Relaxed surfaces of Co2P (Pnma)

Miller indices refer to the conventional cell with roughly a = 5.5 Å, b = 3.5 Å, c = 6.6 Å. A slab's termination, or an adsorbate's site, needn't be the most stable one. Unless it was free, the lattice is the bulk crystal's, which may come from another functional.

A (100) slab (32 Co and 16 P atoms), relaxed in r2SCAN:
48
Lattice="3.4541 0 0 0 12.868 0 0 0 25.0471" pbc="T T F"
Co 2.591 4.393 7.403
Co 2.591 10.827 7.403
Co 2.591 0.413 7.667
Co 2.591 6.847 7.667
P 0.864 5.628 7.915
P 0.864 12.062 7.915
P 2.591 2.418 8.32
P 2.591 8.852 8.32
Co 0.864 3.639 8.936
Co 0.864 10.072 8.936
Co 0.864 1.105 9.436
Co 0.864 7.539 9.436
Co 2.591 5.349 9.844
Co 2.591 11.783 9.844
Co 2.591 2.791 10.502
Co 2.591 9.225 10.502
P 2.591 0.765 11.126
P 0.864 4.005 11.074
P 2.591 7.198 11.126
P 0.864 10.439 11.074
Co 0.864 6.019 11.722
Co 0.864 12.453 11.722
Co 0.864 2.129 12.319
Co 0.864 8.563 12.319
Co 2.591 4.305 12.728
Co 2.591 10.739 12.728
Co 2.591 0.415 13.325
Co 2.591 6.849 13.325
P 0.864 5.669 13.921
P 0.864 12.103 13.921
P 2.591 2.429 13.974
P 2.591 8.863 13.974
Co 0.864 3.643 14.545
Co 0.864 10.077 14.545
Co 0.864 1.085 15.203
Co 0.864 7.519 15.203
Co 2.591 5.329 15.612
Co 2.591 11.763 15.612
Co 2.591 2.795 16.111
Co 2.591 9.229 16.111
P 0.864 4.016 16.727
P 0.864 10.45 16.727
P 2.591 0.806 17.132
P 2.591 7.24 17.132
Co 0.864 6.021 17.38
Co 0.864 12.455 17.38
Co 0.864 2.041 17.644
Co 0.864 8.475 17.644

A (101) slab (32 Co and 16 P atoms), relaxed in r2SCAN:
48
Lattice="3.4541 0 0 0 8.6333 0 0 0 29.9928" pbc="T T F"
P 2.591 4.504 7.043
Co 0.864 2.771 7.251
Co 0.864 0.169 7.623
Co 2.591 6.703 7.623
P 2.591 1.458 7.955
Co 0.864 5.035 8.313
Co 2.591 3.389 9.007
P 0.864 7.089 9.029
Co 2.591 8.427 9.417
Co 0.864 1.681 9.917
Co 2.591 5.746 10.125
P 0.864 3.92 10.194
Co 0.864 7.673 11.23
P 2.591 0.826 11.288
Co 2.591 3.05 11.662
Co 0.864 5.04 11.987
P 2.591 6.317 12.33
Co 0.864 1.339 12.551
Co 2.591 8.271 13.151
P 0.864 3.308 13.371
Co 2.591 4.598 13.742
Co 0.864 6.557 14.125
P 0.864 0.15 14.401
Co 2.591 1.948 14.429
Co 0.864 3.84 15.563
P 2.591 5.637 15.591
Co 2.591 7.864 15.867
Co 0.864 1.189 16.25
P 2.591 2.48 16.621
Co 0.864 6.149 16.841
Co 2.591 4.448 17.442
P 0.864 8.104 17.662
Co 2.591 0.747 18.006
Co 0.864 2.738 18.33
P 0.864 4.961 18.704
Co 2.591 6.748 18.762
P 2.591 1.867 19.798
Co 0.864 0.041 19.867
Co 2.591 4.106 20.075
Co 0.864 5.994 20.576
Co 0.864 2.398 20.986
P 2.591 7.331 20.963
Co 2.591 0.752 21.68
P 0.864 4.329 22.037
Co 2.591 5.618 22.369
Co 0.864 7.717 22.369
Co 2.591 3.016 22.74
P 0.864 1.283 22.949

A (102) slab (64 Co and 32 P atoms), relaxed in r2SCAN:
96
Lattice="3.4541 0 0 0 26.3471 0 0 0 26.752" pbc="T T F"
Co 0.864 3.532 7.123
Co 0.864 6.144 7.482
P 2.591 4.657 7.704
P 0.864 1.405 7.791
P 2.591 7.889 7.776
P 2.591 21.117 7.894
Co 2.591 0.02 8.427
Co 2.591 2.565 8.573
Co 2.591 9.817 8.997
Co 0.864 21.187 9.149
Co 2.591 23.043 9.052
Co 0.864 8.015 9.157
Co 2.591 19.381 9.245
Co 2.591 6.223 9.29
Co 0.864 4.31 9.559
Co 0.864 11.91 9.71
Co 0.864 17.321 9.794
Co 0.864 25.014 9.789
Co 0.864 1.333 10.077
Co 0.864 14.542 10.142
P 0.864 9.782 10.436
P 2.591 12.996 10.472
P 0.864 19.46 10.495
P 0.864 22.9 10.484
P 2.591 3.045 10.643
P 0.864 6.356 10.584
P 2.591 16.163 10.555
P 2.591 26.067 10.626
Co 2.591 8.134 11.093
Co 2.591 21.291 11.088
Co 2.591 10.914 11.237
Co 2.591 24.006 11.329
Co 2.591 5.045 11.695
Co 2.591 18.163 11.659
Co 2.591 1.321 12.035
Co 0.864 3.136 11.993
Co 0.864 16.244 12.048
Co 2.591 14.464 12.052
Co 0.864 12.542 12.335
Co 0.864 25.733 12.322
Co 0.864 6.831 12.638
Co 0.864 19.948 12.565
Co 0.864 9.609 12.711
Co 0.864 22.686 12.762
P 0.864 1.408 13.347
P 2.591 11.279 13.347
P 2.591 21.062 13.335
P 0.864 4.742 13.417
P 2.591 7.939 13.362
P 0.864 14.526 13.405
P 0.864 17.866 13.389
P 2.591 24.397 13.404
Co 2.591 3.119 13.99
Co 2.591 16.194 14.041
Co 2.591 18.974 14.113
Co 2.591 5.857 14.187
Co 2.591 0.072 14.43
Co 2.591 13.262 14.416
Co 2.591 9.56 14.703
Co 0.864 11.34 14.7
Co 0.864 24.484 14.717
Co 2.591 22.669 14.758
Co 0.864 7.642 15.093
Co 0.864 20.759 15.056
Co 0.864 1.799 15.422
Co 0.864 14.89 15.514
Co 0.864 4.514 15.663
Co 0.864 17.67 15.659
P 0.864 22.759 16.108
P 0.864 26.085 16.125
P 0.864 9.641 16.197
P 2.591 19.449 16.167
P 2.591 2.905 16.267
P 2.591 6.345 16.257
P 0.864 12.808 16.279
P 2.591 16.022 16.316
Co 2.591 11.263 16.609
Co 2.591 24.472 16.674
Co 2.591 0.791 16.962
Co 2.591 8.485 16.957
Co 2.591 13.894 17.042
Co 2.591 21.494 17.192
Co 0.864 6.425 17.507
Co 0.864 19.581 17.462
Co 2.591 4.618 17.602
Co 2.591 17.79 17.594
Co 0.864 2.761 17.699
Co 0.864 15.987 17.754
Co 0.864 23.24 18.178
Co 0.864 25.785 18.324
P 0.864 4.688 18.858
P 0.864 17.915 18.975
P 0.864 21.148 19.048
P 2.591 24.4 18.96
Co 2.591 19.661 19.269
Co 2.591 22.274 19.628

A (201) slab (64 Co and 32 P atoms), relaxed in r2SCAN:
96
Lattice="3.4541 0 0 0 28.208 0 0 0 23.7513" pbc="T T F"
P 2.591 1.312 7.115
Co 0.864 14.057 7.112
P 2.591 15.416 7.115
Co 0.864 28.161 7.112
Co 2.591 3.454 7.401
Co 2.591 17.558 7.401
Co 2.591 12.006 7.613
Co 2.591 26.11 7.613
P 2.591 9.728 7.676
P 2.591 23.832 7.676
P 0.864 4.632 7.8
Co 2.591 5.963 7.825
P 0.864 18.736 7.8
Co 2.591 20.067 7.825
Co 0.864 8.162 8.287
Co 0.864 22.266 8.287
Co 0.864 2.024 8.653
Co 0.864 16.128 8.653
Co 0.864 10.629 8.763
Co 0.864 24.733 8.763
Co 2.591 0.034 8.912
P 0.864 12.773 8.888
Co 2.591 14.138 8.912
P 0.864 26.877 8.888
Co 0.864 5.831 9.64
Co 0.864 19.935 9.64
P 2.591 7.179 9.657
P 2.591 21.283 9.657
Co 2.591 3.807 9.852
Co 2.591 9.281 9.886
Co 2.591 17.911 9.852
Co 2.591 23.385 9.886
P 2.591 1.609 10.305
Co 2.591 11.832 10.335
P 2.591 15.713 10.305
Co 2.591 25.936 10.335
Co 0.864 13.978 10.84
Co 0.864 28.082 10.84
P 0.864 10.136 10.887
P 0.864 24.24 10.887
Co 0.864 2.479 11.306
Co 0.864 7.907 11.251
Co 0.864 16.583 11.306
Co 0.864 22.011 11.251
Co 2.591 5.912 11.448
Co 2.591 20.016 11.448
P 0.864 4.595 11.461
P 0.864 18.699 11.461
Co 0.864 11.72 12.303
P 2.591 13.037 12.291
Co 0.864 25.824 12.303
P 2.591 27.141 12.291
Co 2.591 1.048 12.446
Co 2.591 15.152 12.446
Co 2.591 9.725 12.501
Co 2.591 23.829 12.501
Co 2.591 3.654 12.912
P 2.591 7.496 12.864
Co 2.591 17.758 12.912
P 2.591 21.6 12.864
P 0.864 1.918 13.446
Co 0.864 5.8 13.416
P 0.864 16.022 13.446
Co 0.864 19.904 13.416
Co 0.864 8.351 13.865
Co 0.864 13.825 13.899
Co 0.864 22.455 13.865
Co 0.864 27.929 13.899
P 0.864 10.453 14.095
Co 2.591 11.801 14.111
P 0.864 24.557 14.095
Co 2.591 25.905 14.111
Co 0.864 3.494 14.839
Co 0.864 17.598 14.839
P 2.591 4.859 14.863
P 2.591 18.963 14.863
Co 2.591 7.003 14.988
Co 2.591 21.107 14.988
Co 2.591 1.504 15.098
Co 2.591 15.608 15.098
Co 2.591 9.47 15.464
Co 2.591 23.574 15.464
Co 0.864 11.669 15.926
Co 0.864 25.773 15.926
P 2.591 13 15.952
P 2.591 27.104 15.952
Co 0.864 5.625 16.138
P 0.864 7.904 16.075
Co 0.864 19.729 16.138
P 0.864 22.008 16.075
Co 0.864 0.073 16.351
Co 0.864 14.177 16.351
P 0.864 2.216 16.637
Co 2.591 3.575 16.639
P 0.864 16.32 16.637
Co 2.591 17.679 16.639
